Relaxed structures from a DFT study of MoO2F2 adsorbed on Mo(111)

They can include metastable forms and reference structures, such as a clean host or a free molecule. Learned potentials proposed many of the starting structures, and made any amorphous part.

A slab (F2Mo85O2), relaxed in rev-vdW-DF2 with the first 42 atoms held:
89
Lattice="11.7814 0 0 -5.8907 10.203 0 0 0 25" pbc="T T F"
Mo 9.257 0.486 6
Mo 1.683 1.943 6
Mo 5.891 3.401 6
Mo -1.683 4.859 6
Mo 2.525 6.316 6
Mo 6.732 7.774 6
Mo -0.841 9.231 6
Mo 6.732 0.972 6.909
Mo -0.841 2.429 6.909
Mo 3.366 3.887 6.909
Mo 7.574 5.344 6.909
Mo 0 6.802 6.909
Mo 4.208 8.26 6.909
Mo -3.366 9.717 6.909
Mo 0 0 7.818
Mo 4.208 1.458 7.818
Mo 8.415 2.915 7.818
Mo 0.842 4.373 7.818
Mo 5.049 5.83 7.818
Mo -2.525 7.288 7.818
Mo 1.683 8.745 7.818
Mo 9.257 0.486 8.727
Mo 1.683 1.943 8.727
Mo 5.891 3.401 8.727
Mo -1.683 4.859 8.727
Mo 2.525 6.316 8.727
Mo 6.732 7.774 8.727
Mo -0.841 9.231 8.727
Mo 6.732 0.972 9.636
Mo -0.841 2.429 9.636
Mo 3.366 3.887 9.636
Mo 7.574 5.344 9.636
Mo 0 6.802 9.636
Mo 4.208 8.26 9.636
Mo -3.366 9.717 9.636
Mo 0 0 10.545
Mo 4.208 1.458 10.545
Mo 8.415 2.915 10.545
Mo 0.842 4.373 10.545
Mo 5.049 5.83 10.545
Mo -2.525 7.288 10.545
Mo 1.683 8.745 10.545
Mo -0.846 9.228 11.448
Mo 9.257 0.482 11.463
Mo 1.683 1.944 11.467
Mo 5.892 3.4 11.467
Mo -1.681 4.868 11.47
Mo 2.518 6.314 11.465
Mo 6.737 7.778 11.466
Mo 6.723 0.96 12.397
Mo -0.836 2.428 12.384
Mo 3.364 3.889 12.387
Mo 7.575 5.345 12.392
Mo 0.007 6.8 12.393
Mo 4.209 8.256 12.379
Mo -3.366 9.723 12.389
Mo 0.013 0.005 13.3
Mo 4.191 1.447 13.293
Mo 8.408 2.903 13.278
Mo 0.84 4.386 13.308
Mo 5.037 5.832 13.293
Mo -2.514 7.309 13.307
Mo 1.672 8.725 13.286
Mo 9.254 0.464 14.248
Mo -1.688 4.851 14.247
Mo 6.725 7.781 14.24
Mo 1.715 1.945 14.267
Mo 5.877 3.401 14.252
Mo 2.508 6.354 14.278
Mo -0.844 9.227 14.253
Mo 6.75 0.981 15.013
Mo -0.846 2.428 15.002
Mo 3.362 3.904 15.017
Mo 7.572 5.345 15.003
Mo 4.213 8.259 15.016
Mo 0.024 6.745 15.144
Mo -3.431 9.748 15.147
Mo 8.413 2.897 15.731
Mo 5.048 5.827 15.741
Mo 11.706 0.032 15.772
Mo 4.258 1.602 15.848
Mo 0.84 4.304 15.775
Mo -2.554 7.266 15.815
Mo 1.815 8.827 15.854
Mo -0.935 9.122 16.828
O -0.821 7.146 16.989
O -2.911 8.97 16.988
F 4.619 0.768 17.73
F 0.941 9.039 17.737

A slab (F2Mo85O2), relaxed in rev-vdW-DF2 with the first 42 atoms held:
89
Lattice="11.7814 0 0 -5.8907 10.203 0 0 0 25" pbc="T T F"
Mo 9.257 0.486 6
Mo 1.683 1.943 6
Mo 5.891 3.401 6
Mo -1.683 4.859 6
Mo 2.525 6.316 6
Mo 6.732 7.774 6
Mo -0.841 9.231 6
Mo 6.732 0.972 6.909
Mo -0.841 2.429 6.909
Mo 3.366 3.887 6.909
Mo 7.574 5.344 6.909
Mo 0 6.802 6.909
Mo 4.208 8.26 6.909
Mo -3.366 9.717 6.909
Mo 0 0 7.818
Mo 4.208 1.458 7.818
Mo 8.415 2.915 7.818
Mo 0.842 4.373 7.818
Mo 5.049 5.83 7.818
Mo -2.525 7.288 7.818
Mo 1.683 8.745 7.818
Mo 9.257 0.486 8.727
Mo 1.683 1.943 8.727
Mo 5.891 3.401 8.727
Mo -1.683 4.859 8.727
Mo 2.525 6.316 8.727
Mo 6.732 7.774 8.727
Mo -0.841 9.231 8.727
Mo 6.732 0.972 9.636
Mo -0.841 2.429 9.636
Mo 3.366 3.887 9.636
Mo 7.574 5.344 9.636
Mo 0 6.802 9.636
Mo 4.208 8.26 9.636
Mo -3.366 9.717 9.636
Mo 0 0 10.545
Mo 4.208 1.458 10.545
Mo 8.415 2.915 10.545
Mo 0.842 4.373 10.545
Mo 5.049 5.83 10.545
Mo -2.525 7.288 10.545
Mo 1.683 8.745 10.545
Mo 5.892 3.397 11.45
Mo 9.248 0.489 11.462
Mo 1.688 1.945 11.464
Mo -1.691 4.854 11.47
Mo 2.524 6.319 11.464
Mo 6.739 7.772 11.469
Mo -0.842 9.235 11.471
Mo 6.741 0.975 12.4
Mo -0.839 2.42 12.384
Mo 3.367 3.893 12.406
Mo 7.56 5.344 12.393
Mo -0.004 6.797 12.38
Mo 4.206 8.262 12.373
Mo -3.366 9.714 12.391
Mo 4.221 1.46 13.304
Mo 8.403 2.915 13.313
Mo 0.85 4.373 13.292
Mo 5.055 5.84 13.283
Mo -2.542 7.272 13.304
Mo 1.668 8.754 13.3
Mo 5.885 10.193 13.291
Mo 1.674 1.947 14.235
Mo 5.874 3.423 14.236
Mo -1.7 4.843 14.247
Mo -0.854 9.232 14.246
Mo 9.248 0.484 14.265
Mo 2.545 6.314 14.253
Mo 6.709 7.728 14.279
Mo -0.81 2.409 15.01
Mo -0.014 6.79 15.002
Mo 4.189 8.28 15.013
Mo -3.367 9.72 15.012
Mo 6.743 0.924 15.145
Mo 3.328 3.923 15.08
Mo 7.586 5.368 15.138
Mo 5.888 10.197 15.738
Mo 4.163 1.412 15.805
Mo 8.527 2.909 15.813
Mo 0.802 4.402 15.757
Mo -2.484 7.321 15.765
Mo 1.68 8.674 15.768
Mo 4.954 5.988 15.864
Mo 5.91 3.46 16.786
O 5.903 1.477 16.975
O 7.663 4.343 16.983
F 3.849 2.998 17.302
F 5.319 5.235 17.75

A slab (F2Mo85O2), relaxed in rev-vdW-DF2 with the first 42 atoms held:
89
Lattice="11.7814 0 0 -5.8907 10.203 0 0 0 25" pbc="T T F"
Mo 9.257 0.486 6
Mo 1.683 1.943 6
Mo 5.891 3.401 6
Mo -1.683 4.859 6
Mo 2.525 6.316 6
Mo 6.732 7.774 6
Mo -0.841 9.231 6
Mo 6.732 0.972 6.909
Mo -0.841 2.429 6.909
Mo 3.366 3.887 6.909
Mo 7.574 5.344 6.909
Mo 0 6.802 6.909
Mo 4.208 8.26 6.909
Mo -3.366 9.717 6.909
Mo 0 0 7.818
Mo 4.208 1.458 7.818
Mo 8.415 2.915 7.818
Mo 0.842 4.373 7.818
Mo 5.049 5.83 7.818
Mo -2.525 7.288 7.818
Mo 1.683 8.745 7.818
Mo 9.257 0.486 8.727
Mo 1.683 1.943 8.727
Mo 5.891 3.401 8.727
Mo -1.683 4.859 8.727
Mo 2.525 6.316 8.727
Mo 6.732 7.774 8.727
Mo -0.841 9.231 8.727
Mo 6.732 0.972 9.636
Mo -0.841 2.429 9.636
Mo 3.366 3.887 9.636
Mo 7.574 5.344 9.636
Mo 0 6.802 9.636
Mo 4.208 8.26 9.636
Mo -3.366 9.717 9.636
Mo 0 0 10.545
Mo 4.208 1.458 10.545
Mo 8.415 2.915 10.545
Mo 0.842 4.373 10.545
Mo 5.049 5.83 10.545
Mo -2.525 7.288 10.545
Mo 1.683 8.745 10.545
Mo 9.257 0.488 11.468
Mo 1.684 1.94 11.466
Mo 5.896 3.41 11.472
Mo -1.688 4.851 11.465
Mo 2.527 6.322 11.464
Mo 6.726 7.769 11.453
Mo -0.839 9.23 11.461
Mo 6.737 0.973 12.386
Mo -0.846 2.428 12.39
Mo 3.363 3.886 12.39
Mo 7.582 5.345 12.398
Mo 0.001 6.795 12.385
Mo 4.208 8.262 12.404
Mo -3.371 9.704 12.398
Mo 4.201 1.452 13.279
Mo 8.412 2.932 13.312
Mo 0.829 4.366 13.293
Mo 5.065 5.841 13.298
Mo -2.533 7.265 13.268
Mo 1.692 8.752 13.296
Mo 5.883 10.194 13.286
Mo 5.88 3.409 14.25
Mo 2.506 6.319 14.24
Mo -0.846 9.202 14.24
Mo 9.287 0.484 14.273
Mo 1.658 1.924 14.255
Mo -1.699 4.909 14.291
Mo 6.74 7.77 14.26
Mo 6.727 0.974 15.002
Mo -0.849 2.431 15.021
Mo 3.355 3.887 15.002
Mo 0.024 6.8 15.015
Mo -3.341 9.736 15.007
Mo 4.151 8.296 15.099
Mo 7.594 5.303 15.158
Mo 4.211 1.444 15.73
Mo 0.837 4.356 15.739
Mo 8.418 2.855 15.771
Mo 4.979 5.788 15.781
Mo 1.622 8.78 15.764
Mo 0.024 0.081 15.86
Mo -2.428 7.369 15.888
Mo 6.783 7.675 16.896
O 6.654 5.723 16.992
F 4.638 7.479 17.229
O -3.229 7.624 17.607
F -5.437 9.508 17.766
